Relaxed surfaces of Ni2Si (Pnma)

Miller indices refer to the conventional cell with roughly a = 5.0 Å, b = 3.7 Å, c = 7.0 Å. A slab's termination, or an adsorbate's site, needn't be the most stable one. Unless it was free, the lattice is the bulk crystal's, which may come from another functional.

A (100) slab (16 Ni and 8 Si atoms), relaxed in RPBE:
24
Lattice="3.757 0 0 0 7.1216 0 0 0 23.7152" pbc="T T F"
Ni 0.939 4.928 7.213
Ni 0.939 0.366 7.86
Si 0.939 2.699 7.888
Si 2.818 6.174 7.852
Ni 2.818 3.933 8.548
Ni 2.818 1.464 9.06
Ni 0.939 5.629 9.601
Ni 0.939 3.101 10.21
Si 0.939 0.759 10.322
Si 2.818 4.392 10.795
Ni 2.818 6.679 11.062
Ni 2.818 2.106 11.606
Ni 0.939 5.016 12.109
Ni 0.939 0.443 12.654
Si 0.939 2.73 12.921
Si 2.818 6.362 13.393
Ni 2.818 4.021 13.505
Ni 2.818 1.492 14.114
Ni 0.939 5.657 14.656
Ni 0.939 3.189 15.167
Si 2.818 4.423 15.828
Si 0.939 0.948 15.863
Ni 2.818 6.755 15.856
Ni 2.818 2.193 16.502

A (100) slab with C added as an adsorbate (1 C, 32 Ni and 16 Si atoms), relaxed in RPBE with the first 32 atoms held:
49
Lattice="-7.514 0 0 -3.757 -7.1216 0 0 0 23.7152" pbc="T T F"
Ni -6.575 -2.193 5.963
Ni -2.818 -2.193 5.963
Ni -10.332 -6.755 6.61
Ni -6.575 -6.755 6.61
Si -6.575 -4.423 6.638
Si -2.818 -4.423 6.638
Si -4.696 -0.948 6.602
Si -0.939 -0.948 6.602
Ni -8.453 -3.189 7.298
Ni -4.696 -3.189 7.298
Ni -8.453 -5.657 7.81
Ni -4.696 -5.657 7.81
Ni -6.575 -1.492 8.351
Ni -2.818 -1.492 8.351
Ni -6.575 -4.021 8.96
Ni -2.818 -4.021 8.96
Si -10.332 -6.362 9.072
Si -6.575 -6.362 9.072
Si -8.453 -2.73 9.545
Si -4.696 -2.73 9.545
Ni -4.696 -0.443 9.812
Ni -0.939 -0.443 9.812
Ni -8.453 -5.016 10.356
Ni -4.696 -5.016 10.356
Ni -6.575 -2.106 10.859
Ni -2.818 -2.106 10.859
Ni -10.332 -6.679 11.404
Ni -6.575 -6.679 11.404
Si -6.575 -4.392 11.671
Si -2.818 -4.392 11.671
Si -4.696 -0.759 12.143
Si -0.939 -0.759 12.143
Ni -8.451 -3.106 12.255
Ni -4.698 -3.106 12.255
Ni -8.436 -5.634 12.877
Ni -4.713 -5.634 12.877
Ni -6.575 -1.514 13.407
Ni -2.818 -1.458 13.399
Ni -2.818 -3.894 13.942
Ni -6.575 -4.013 13.959
Si -10.332 -6.36 14.241
Si -8.395 -2.69 14.557
Si -4.754 -2.69 14.557
Ni -4.667 -0.397 14.629
Ni -0.969 -0.397 14.629
Si -6.575 -6.192 14.659
Ni -8.563 -4.928 15.297
Ni -4.586 -4.928 15.297
C -2.818 -4.974 15.704

A (100) slab (32 Ni and 16 Si atoms), relaxed in RPBE with the first 32 atoms held:
48
Lattice="-7.514 0 0 -3.757 -7.1216 0 0 0 23.7152" pbc="T T F"
Ni -6.575 -2.193 5.963
Ni -2.818 -2.193 5.963
Ni -10.332 -6.755 6.61
Ni -6.575 -6.755 6.61
Si -6.575 -4.423 6.638
Si -2.818 -4.423 6.638
Si -4.696 -0.948 6.602
Si -0.939 -0.948 6.602
Ni -8.453 -3.189 7.298
Ni -4.696 -3.189 7.298
Ni -8.453 -5.657 7.81
Ni -4.696 -5.657 7.81
Ni -6.575 -1.492 8.351
Ni -2.818 -1.492 8.351
Ni -6.575 -4.021 8.96
Ni -2.818 -4.021 8.96
Si -10.332 -6.362 9.072
Si -6.575 -6.362 9.072
Si -8.453 -2.73 9.545
Si -4.696 -2.73 9.545
Ni -4.696 -0.443 9.812
Ni -0.939 -0.443 9.812
Ni -8.453 -5.016 10.356
Ni -4.696 -5.016 10.356
Ni -6.575 -2.106 10.859
Ni -2.818 -2.106 10.859
Ni -10.332 -6.679 11.404
Ni -6.575 -6.679 11.404
Si -6.575 -4.392 11.671
Si -2.818 -4.392 11.671
Si -4.696 -0.759 12.143
Si -0.939 -0.759 12.143
Ni -8.453 -3.1 12.252
Ni -4.697 -3.1 12.252
Ni -8.453 -5.63 12.865
Ni -4.696 -5.63 12.865
Ni -6.575 -1.476 13.405
Ni -2.818 -1.478 13.402
Ni -6.575 -3.944 13.917
Ni -2.818 -3.943 13.914
Si -10.332 -6.186 14.61
Si -6.575 -6.18 14.629
Si -8.454 -2.706 14.576
Si -4.696 -2.706 14.576
Ni -4.694 -0.373 14.602
Ni -0.942 -0.373 14.602
Ni -8.457 -4.931 15.253
Ni -4.693 -4.931 15.253

A (100) slab with O added as an adsorbate (32 Ni, 1 O and 16 Si atoms), relaxed in RPBE with the first 32 atoms held:
49
Lattice="-7.514 0 0 -3.757 -7.1216 0 0 0 23.7152" pbc="T T F"
Ni -6.575 -2.193 5.963
Ni -2.818 -2.193 5.963
Ni -10.332 -6.755 6.61
Ni -6.575 -6.755 6.61
Si -6.575 -4.423 6.638
Si -2.818 -4.423 6.638
Si -4.696 -0.948 6.602
Si -0.939 -0.948 6.602
Ni -8.453 -3.189 7.298
Ni -4.696 -3.189 7.298
Ni -8.453 -5.657 7.81
Ni -4.696 -5.657 7.81
Ni -6.575 -1.492 8.351
Ni -2.818 -1.492 8.351
Ni -6.575 -4.021 8.96
Ni -2.818 -4.021 8.96
Si -10.332 -6.362 9.072
Si -6.575 -6.362 9.072
Si -8.453 -2.73 9.545
Si -4.696 -2.73 9.545
Ni -4.696 -0.443 9.812
Ni -0.939 -0.443 9.812
Ni -8.453 -5.016 10.356
Ni -4.696 -5.016 10.356
Ni -6.575 -2.106 10.859
Ni -2.818 -2.106 10.859
Ni -10.332 -6.679 11.404
Ni -6.575 -6.679 11.404
Si -6.575 -4.392 11.671
Si -2.818 -4.392 11.671
Si -4.696 -0.759 12.143
Si -0.939 -0.759 12.143
Ni -4.684 -3.105 12.243
Ni -8.454 -3.097 12.253
Ni -8.476 -5.616 12.845
Ni -4.644 -5.669 12.903
Ni -2.78 -1.509 13.393
Ni -6.619 -1.313 13.458
Ni -6.572 -3.822 13.876
Ni -2.855 -4.023 13.953
Si -6.602 -6.131 14.279
Si -8.508 -2.688 14.584
Si -4.708 -2.677 14.573
Ni -4.622 -0.372 14.593
Si -10.254 -6.222 14.795
Ni -1.092 -0.389 14.817
Ni -8.366 -4.912 15.212
Ni -4.863 -4.902 15.302
O -3.824 -6.374 16.087

A (100) slab with O added as an adsorbate (32 Ni, 1 O and 16 Si atoms), relaxed in RPBE with the first 32 atoms held:
49
Lattice="-7.514 0 0 -3.757 -7.1216 0 0 0 23.7152" pbc="T T F"
Ni -6.575 -2.193 5.963
Ni -2.818 -2.193 5.963
Ni -10.332 -6.755 6.61
Ni -6.575 -6.755 6.61
Si -6.575 -4.423 6.638
Si -2.818 -4.423 6.638
Si -4.696 -0.948 6.602
Si -0.939 -0.948 6.602
Ni -8.453 -3.189 7.298
Ni -4.696 -3.189 7.298
Ni -8.453 -5.657 7.81
Ni -4.696 -5.657 7.81
Ni -6.575 -1.492 8.351
Ni -2.818 -1.492 8.351
Ni -6.575 -4.021 8.96
Ni -2.818 -4.021 8.96
Si -10.332 -6.362 9.072
Si -6.575 -6.362 9.072
Si -8.453 -2.73 9.545
Si -4.696 -2.73 9.545
Ni -4.696 -0.443 9.812
Ni -0.939 -0.443 9.812
Ni -8.453 -5.016 10.356
Ni -4.696 -5.016 10.356
Ni -6.575 -2.106 10.859
Ni -2.818 -2.106 10.859
Ni -10.332 -6.679 11.404
Ni -6.575 -6.679 11.404
Si -6.575 -4.392 11.671
Si -2.818 -4.392 11.671
Si -4.696 -0.759 12.143
Si -0.939 -0.759 12.143
Ni -4.696 -3.123 12.239
Ni -8.453 -3.062 12.355
Ni -8.453 -5.609 12.834
Ni -4.696 -5.668 12.902
Ni -6.577 -1.456 13.369
Ni -2.816 -1.456 13.369
Ni -6.579 -3.917 13.928
Ni -2.814 -3.917 13.929
Si -10.338 -6.18 14.516
Si -6.569 -6.18 14.516
Si -4.696 -2.676 14.566
Ni -4.696 -0.379 14.552
Ni -0.939 -0.313 14.7
Si -8.453 -2.847 14.795
Ni -8.453 -5.062 15.236
Ni -4.696 -4.886 15.249
O -0.939 -1.72 15.964
